Relaxed crystal structures

YbMgNiH4 (P213), relaxed in r2SCAN:
{"group": "P2_13", "cell": {"a": 6.608}, "sites": [["Yb", "4a", 0.3501, 0.3501, 0.3501], ["Mg", "4a", 0.6585, 0.6585, 0.6585], ["Ni", "4a", 0.0444, 0.0444, 0.0444], ["H", "4a", 0.9069, 0.9069, 0.9069], ["H", "12b", 0.0604, 0.5584, 0.2408]]}

NiH (Fm-3m), relaxed in PBEsol:
{"group": "Fm-3m", "cell": {"a": 3.67}, "sites": [["Ni", "4a", 0, 0, 0], ["H", "4b", 0.5, 0.5, 0.5]]}

MgNiH3 (Pm-3m), relaxed in r2SCAN:
{"group": "Pm-3m", "cell": {"a": 3.315}, "sites": [["Mg", "1a", 0, 0, 0], ["Ni", "1b", 0.5, 0.5, 0.5], ["H", "3c", 0, 0.5, 0.5]]}

Mg2NiH6 (Fm-3m), relaxed in r2SCAN:
{"group": "Fm-3m", "cell": {"a": 6.354}, "sites": [["Mg", "8c", 0.25, 0.25, 0.25], ["Ni", "4a", 0, 0, 0], ["H", "24e", 0.2536, 0, 0]]}

Yb2NiH6 (I4/mmm), relaxed in r2SCAN:
{"group": "I4/mmm", "cell": {"a": 4.904, "c": 6.837}, "sites": [["Yb", "4d", 0, 0.5, 0.25], ["Ni", "2a", 0, 0, 0], ["H", "8h", 0.2396, 0.2396, 0], ["H", "4e", 0, 0, 0.2402]]}

Mg2NiH6 (I4/mmm), relaxed in r2SCAN:
{"group": "I4/mmm", "cell": {"a": 3.28, "c": 12.046}, "sites": [["Mg", "4e", 0, 0, 0.3468], ["Ni", "2a", 0, 0, 0], ["H", "4c", 0, 0.5, 0], ["H", "4d", 0, 0.5, 0.25], ["H", "4e", 0, 0, 0.1247]]}

MgNi2H5 (Cmmm), relaxed in r2SCAN:
{"group": "Cmmm", "cell": {"a": 3.257, "b": 10.413, "c": 3.295}, "sites": [["Mg", "2c", 0.5, 0, 0.5], ["Ni", "4i", 0, 0.1514, 0], ["H", "2a", 0, 0, 0], ["H", "4j", 0, 0.142, 0.5], ["H", "4i", 0, 0.321, 0]]}

MgNiH4 (Cmcm), relaxed in r2SCAN:
{"group": "Cmcm", "cell": {"a": 3.284, "b": 12.062, "c": 4.395}, "sites": [["Mg", "4c", 0, 0.3535, 0.25], ["Ni", "4c", 0, 0.097, 0.25], ["H", "4a", 0, 0, 0], ["H", "4c", 0, 0.5925, 0.25], ["H", "8f", 0, 0.1868, 0.5037]]}

YbH3 (Fm-3m), relaxed in r2SCAN:
{"group": "Fm-3m", "cell": {"a": 5.057}, "sites": [["Yb", "4a", 0, 0, 0], ["H", "4b", 0.5, 0.5, 0.5], ["H", "8c", 0.25, 0.25, 0.25]]}

YbNi2H6 (C2/m), relaxed in r2SCAN:
{"group": "C2/m", "cell": {"a": 7.86, "b": 3.56, "c": 4.876, "beta": 89.66}, "sites": [["Yb", "2a", 0, 0, 0], ["Ni", "4i", 0.6491, 0, 0.4108], ["H", "4i", 0.7035, 0, 0.1072], ["H", "4i", 0.458, 0, 0.301], ["H", "4i", 0.1661, 0, 0.4357]]}

YbNiH5 (Immm), relaxed in r2SCAN:
{"group": "Immm", "cell": {"a": 3.609, "b": 4.614, "c": 6.552}, "sites": [["Yb", "2a", 0, 0, 0], ["Ni", "2c", 0.5, 0.5, 0], ["H", "2d", 0.5, 0, 0.5], ["H", "8l", 0, 0.2378, 0.3412]]}

YbNiH6 (R-3m), relaxed in r2SCAN:
{"group": "R-3m", "cell": {"a": 6.116, "c": 5.78}, "sites": [["Ni", "3a", 0, 0, 0], ["Yb", "3b", 0, 0, 0.5], ["H", "18h", 0.1134, 0.8866, 0.16]]}

YbNi2H7 (C2/m), relaxed in r2SCAN:
{"group": "C2/m", "cell": {"a": 7.532, "b": 3.577, "c": 6.333, "beta": 116.87}, "sites": [["Yb", "2a", 0, 0, 0], ["Ni", "4i", 0.766, 0, 0.3674], ["H", "4i", 0.7548, 0, 0.1194], ["H", "4i", 0.5413, 0, 0.2353], ["H", "4i", 0.2641, 0, 0.3912], ["H", "2c", 0, 0, 0.5]]}

YbNi2H6 (P6/mmm), relaxed in r2SCAN:
{"group": "P6/mmm", "cell": {"a": 4.358, "c": 4.121}, "sites": [["Yb", "1a", 0, 0, 0], ["Ni", "2d", "1/3", "2/3", 0.5], ["H", "6i", 0.5, 0, 0.2548]]}

YbNi2H7 (P6/mmm), relaxed in r2SCAN:
{"group": "P6/mmm", "cell": {"a": 4.395, "c": 4.088}, "sites": [["Yb", "1a", 0, 0, 0], ["Ni", "2d", "1/3", "2/3", 0.5], ["H", "6i", 0.5, 0, 0.2486], ["H", "1b", 0, 0, 0.5]]}

Mg2NiH4 (C2/c), relaxed in r2SCAN:
{"group": "C2/c", "cell": {"a": 14.258, "b": 6.35, "c": 6.426, "beta": 113.55}, "sites": [["Mg", "8f", 0.2639, 0.4872, 0.0789], ["Mg", "4e", 0, 0.0251, 0.25], ["Mg", "4e", 0, 0.5276, 0.25], ["Ni", "8f", 0.1203, 0.2301, 0.0823], ["H", "8f", 0.2097, 0.3054, 0.3024], ["H", "8f", 0.1384, 0.3147, 0.8777], ["H", "8f", 0.0116, 0.2924, 0.0557], ["H", "8f", 0.1234, 0.9895, 0.077]]}
